Relaxed surfaces of Sr2TiO4 (I4/mmm)

Miller indices refer to the conventional cell with roughly a = 3.9 Å, c = 12.5 Å. A slab's termination, or an adsorbate's site, needn't be the most stable one. Unless it was free, the lattice is the bulk crystal's, which may come from another functional.

A (001) slab (8 O, 4 Sr and 2 Ti atoms), relaxed in r2SCAN+rVV10:
14
Lattice="3.8761 0 0 0 3.8761 0 0 0 25.6465" pbc="T T F"
O 0 0 7.713
Sr 1.938 1.938 7.883
Ti 0 0 9.657
O 1.938 0 9.669
O 0 1.938 9.669
Sr 1.938 1.938 11.521
O 0 0 11.668
O 1.938 1.938 13.979
Sr 0 0 14.125
O 1.938 0 15.977
O 0 1.938 15.977
Ti 1.938 1.938 15.989
Sr 0 0 17.764
O 1.938 1.938 17.933

A (001) slab with Sr2O2 beyond the crystal's formula (10 O, 6 Sr and 2 Ti atoms), relaxed in r2SCAN+rVV10:
18
Lattice="3.8761 0 0 0 3.8761 0 0 0 30.577" pbc="T T F"
Sr 0 0 7.786
O 1.938 1.938 7.868
O 0 0 10.162
Sr 1.938 1.938 10.311
Ti 0 0 12.159
O 1.938 0 12.155
O 0 1.938 12.155
Sr 1.938 1.938 13.972
O 0 0 14.137
O 1.938 1.938 16.44
Sr 0 0 16.605
O 1.938 0 18.422
O 0 1.938 18.422
Ti 1.938 1.938 18.418
Sr 0 0 20.266
O 1.938 1.938 20.415
O 0 0 22.709
Sr 1.938 1.938 22.791

A (001) slab with Sr2TiO2 beyond the crystal's formula (14 O, 8 Sr and 4 Ti atoms, net moment 1.1 μB), relaxed in r2SCAN+rVV10:
26
Lattice="3.8761 0 0 0 7.7522 0 0 0 25.6465" pbc="T T F"
O 0 7.75 7.702
Sr 1.938 1.83 7.821
Sr 1.938 5.914 7.825
O 1.938 3.871 9.541
O 0 1.963 9.609
O 0 5.782 9.606
Ti 0 7.748 9.614
O 1.938 7.75 9.674
Ti 0 3.874 9.82
Sr 1.938 1.858 11.473
Sr 1.938 5.888 11.491
O 0 3.874 11.703
O 0 7.75 11.692
O 1.938 1.941 13.943
O 1.938 5.816 13.955
Sr 0 3.956 14.173
Sr 0 7.678 14.155
Ti 1.938 1.94 15.826
O 1.938 0.032 16.041
O 1.938 3.851 16.037
O 0 5.817 15.973
Ti 1.938 5.818 16.032
O 0 1.943 16.106
Sr 0 3.984 17.825
Sr 0 7.652 17.822
O 1.938 5.816 17.944

A (001) slab with Sr4O8 beyond the crystal's formula (16 O, 8 Sr and 2 Ti atoms), relaxed in r2SCAN+rVV10:
26
Lattice="3.8761 0 0 0 7.7522 0 0 0 27.9521" pbc="T T F"
O 0.609 3.513 8.877
O 3.565 7.389 8.877
Sr 2.522 1.945 9.418
Sr 1.652 5.821 9.418
O 0.588 0.366 9.831
O 3.587 4.242 9.831
O 2.164 1.949 11.981
O 2.011 5.825 11.981
Sr 0.156 3.868 12.185
Sr 0.142 7.744 12.185
O 0.181 1.921 13.976
Ti 2.1 1.933 13.976
O 2.096 3.872 13.976
O 0.117 5.797 13.976
Ti 2.075 5.809 13.976
O 2.079 7.748 13.976
Sr 0.156 3.868 15.767
Sr 0.142 7.744 15.767
O 2.164 1.949 15.971
O 2.011 5.825 15.971
O 0.588 0.366 18.121
O 3.587 4.242 18.121
Sr 2.522 1.945 18.534
Sr 1.652 5.821 18.534
O 0.609 3.513 19.075
O 3.565 7.389 19.075

A (001) slab with Sr2TiO2 beyond the crystal's formula (6 O, 4 Sr and 2 Ti atoms), relaxed in r2SCAN+rVV10:
12
Lattice="3.8761 0 0 0 3.8761 0 0 0 25.3272" pbc="T T F"
Sr 0 0 7.641
O 1.938 0 9.412
O 0 1.938 9.412
Ti 1.938 1.938 9.59
Sr 0 0 11.314
O 1.938 1.938 11.556
O 0 0 13.772
Sr 1.938 1.938 14.014
Ti 0 0 15.737
O 1.938 0 15.915
O 0 1.938 15.915
Sr 1.938 1.938 17.687

A (001) slab with O4 beyond the crystal's formula (20 O, 8 Sr and 4 Ti atoms), relaxed in r2SCAN+rVV10:
32
Lattice="3.8761 0 0 0 7.7522 0 0 0 34.2282" pbc="T T F"
O 0 4.876 9.653
O 0 5.815 10.498
O 1.938 1.906 12.03
O 1.938 5.856 11.998
Sr 0 0.001 12.113
Sr 0 3.85 12.078
Ti 1.938 1.935 13.915
O 1.938 3.882 13.943
O 0 5.811 13.919
O 0 1.935 13.976
Ti 1.938 5.811 14.011
O 1.938 7.745 13.995
Sr 0 0.048 15.8
Sr 0 3.826 15.795
O 1.938 5.793 15.948
O 1.938 1.959 15.983
O 0 7.731 18.245
O 0 3.897 18.281
Sr 1.938 1.89 18.428
Sr 1.938 5.864 18.433
O 0 1.945 20.233
Ti 0 3.879 20.217
Ti 0 0.003 20.313
O 1.938 0.003 20.252
O 1.938 3.879 20.309
O 0 5.808 20.285
Sr 1.938 1.937 22.115
O 0 0.032 22.198
O 0 3.835 22.23
Sr 1.938 5.84 22.151
O 1.938 3.876 23.731
O 1.938 4.814 24.575

A (001) slab with O4 beyond the crystal's formula (20 O, 8 Sr and 4 Ti atoms, net moment 4 μB), relaxed in r2SCAN+rVV10:
32
Lattice="3.8761 0 0 0 7.7522 0 0 0 34.2282" pbc="T T F"
O 0 4.86 9.407
O 0 6.04 9.72
O 1.938 1.93 12.009
O 1.938 5.816 12.016
Sr 0 3.876 12.146
Sr 0 7.744 12.153
Ti 1.938 1.936 13.935
O 0 1.939 13.958
O 1.938 3.877 13.954
O 0 5.813 13.958
Ti 1.938 5.813 13.965
O 1.938 7.751 13.964
Sr 0 0.013 15.809
Sr 0 3.863 15.808
O 1.938 1.941 15.962
O 1.938 5.811 15.958
O 0 3.88 18.27
O 0 7.749 18.267
Sr 1.938 1.925 18.419
Sr 1.938 5.828 18.421
Ti 0 0.002 20.293
O 1.938 -0.001 20.271
O 0 1.939 20.264
Ti 0 3.877 20.263
O 1.938 3.877 20.271
O 0 5.814 20.274
Sr 1.938 1.947 22.076
Sr 1.938 5.814 22.082
O 0 0.008 22.219
O 0 3.874 22.212
O 1.938 3.651 24.508
O 1.938 4.83 24.821
